Relaxed structures: I-4 ZnAl2Se4(100) on I-4 ZnGa2S4(100)

1 cell of ZnAl2Se4(100) on 1 of ZnGa2S4(100), with [010] along [010]; the film is strained by −4.8% and −4.8% in the plane and +4.9% along its normal. The learned potential PET-MAD placed the film on the substrate, for up to three pairs of terminations. DFT then relaxed up to 6 Å on each side of the interface, with the rest of the substrate held and the rest of the film rigid, and the same atoms of each slab alone.

The interface (14 Al, 14 Ga, 28 S, 28 Se and 14 Zn atoms), relaxed in r2SCAN+rVV10:
98
Lattice="5.2788 0 0 0 10.3367 0 0 0 53.76" pbc="T T F"
S 1.373 1.212 7.286
S 3.924 3.956 7.398
Ga 2.604 2.518 8.526
Zn 0.304 0.399 9.009
Ga 4.95 4.748 9.121
S 3.95 6.545 10.039
S 3.9 1.396 10.146
S 1.371 3.785 10.13
S 1.383 8.983 10.082
Ga 0.016 7.769 11.438
Ga 2.666 10.332 11.429
Zn 2.616 5.214 11.465
S 1.312 1.339 12.703
S 4.01 3.832 12.742
S 1.33 6.544 12.838
S 3.907 8.981 12.775
Zn 0 0 14.081
Ga 2.639 2.584 14.081
Ga 0 5.168 14.081
S 3.942 6.524 15.34
S 1.26 3.813 15.418
S 1.38 8.981 15.383
S 3.976 1.356 15.46
Ga 2.639 0 16.72
Zn 2.639 5.168 16.72
Ga 0 7.753 16.72
S 1.302 1.356 17.98
S 4.019 3.813 18.023
S 1.337 6.524 18.1
S 3.899 8.981 18.057
Zn 0 0 19.36
Ga 2.639 2.584 19.36
Ga 0 5.168 19.36
S 3.943 6.522 20.621
S 3.974 1.356 20.737
S 1.26 3.811 20.693
S 1.377 8.981 20.665
Ga 2.631 0.007 21.996
Zn 2.651 5.154 21.997
Ga 0.001 7.749 22.003
S 1.307 1.372 23.262
S 4.021 3.79 23.305
S 3.899 8.995 23.328
S 1.34 6.504 23.369
Zn 5.24 0.047 24.633
Ga 0.022 5.134 24.641
Ga 2.641 2.586 24.661
Se 3.881 6.547 25.936
S 1.248 3.778 26.006
Se 1.424 8.986 25.981
S 3.976 1.388 26.064
Al 2.68 0.094 27.395
Zn 2.587 5.083 27.397
Al 0.004 7.755 27.436
Se 1.262 1.425 28.764
Se 4.067 3.781 28.826
Se 1.398 6.555 28.93
Se 3.854 8.986 28.87
Al 2.646 2.588 30.299
Al 5.277 5.205 30.297
Zn 0.018 10.325 30.294
Se 3.898 6.578 31.666
Se 1.437 8.96 31.72
Se 4.036 1.411 31.819
Se 1.218 3.789 31.764
Al 2.651 0.042 33.185
Zn 2.649 5.149 33.188
Al 0.011 7.757 33.187
Se 1.275 1.394 34.575
Se 4.069 3.802 34.633
Se 3.87 8.973 34.647
Se 1.387 6.565 34.708
Al 2.651 2.589 36.094
Al 0.011 5.21 36.092
Zn 0.009 10.317 36.095
Se 3.914 6.562 37.482
Se 1.43 8.97 37.54
Se 4.026 1.397 37.615
Se 1.231 3.804 37.554
Al 2.651 0.042 38.999
Zn 2.649 5.149 39.002
Al 0.011 7.757 39.001
Se 1.275 1.394 40.389
Se 4.069 3.802 40.447
Se 1.391 6.564 40.52
Se 3.87 8.973 40.462
Al 2.645 2.596 41.896
Al 5.271 5.22 41.919
Zn 0.042 10.311 41.901
Se 3.992 6.629 43.337
Se 4.054 1.432 43.428
Se 1.22 3.781 43.363
Se 1.315 8.883 43.389
Al 3.022 9.967 44.501
Zn 2.318 5.534 44.611
Al 0.028 7.686 45.132
Se 4.006 9.216 46.392
Se 1.237 6.276 46.486

The strained slab of I-4 ZnAl2Se4(100) alone (14 Al, 28 Se and 7 Zn atoms), relaxed in r2SCAN+rVV10:
49
Lattice="5.2788 0 0 0 10.3367 0 0 0 34.56" pbc="T T F"
Se 4.068 6.279 6.896
Se 1.29 9.225 6.991
Al 5.269 7.7 8.251
Zn 2.976 5.546 8.767
Al 2.272 9.977 8.882
Se 1.245 1.444 9.96
Se 4.071 3.785 10.016
Se 1.307 6.639 10.043
Se 3.98 8.897 9.993
Al 2.655 2.604 11.495
Al 0.029 5.223 11.452
Zn 5.253 10.324 11.483
Se 3.907 6.566 12.848
Se 1.222 3.81 12.937
Se 1.43 8.973 12.902
Se 4.034 1.409 13.005
Al 2.65 0.041 14.363
Zn 2.648 5.149 14.366
Al 0.011 7.757 14.365
Se 1.274 1.394 15.753
Se 4.069 3.801 15.811
Se 3.869 8.973 15.825
Se 1.387 6.565 15.886
Al 2.65 2.589 17.272
Al 0.011 5.21 17.27
Zn 0.009 10.317 17.273
Se 1.23 3.804 18.733
Se 3.914 6.562 18.66
Se 1.429 8.97 18.718
Se 4.026 1.397 18.793
Al 2.65 0.041 20.178
Zn 2.648 5.149 20.18
Al 0.011 7.757 20.179
Se 1.274 1.394 21.567
Se 4.069 3.801 21.625
Se 3.869 8.973 21.64
Se 1.39 6.563 21.698
Al 2.645 2.596 23.074
Al 5.271 5.219 23.097
Zn 0.041 10.31 23.079
Se 1.22 3.781 24.541
Se 3.992 6.629 24.515
Se 4.053 1.432 24.606
Se 1.315 8.883 24.567
Al 3.021 9.967 25.679
Zn 2.318 5.534 25.789
Al 0.027 7.686 26.31
Se 4.006 9.216 27.57
Se 1.237 6.276 27.664
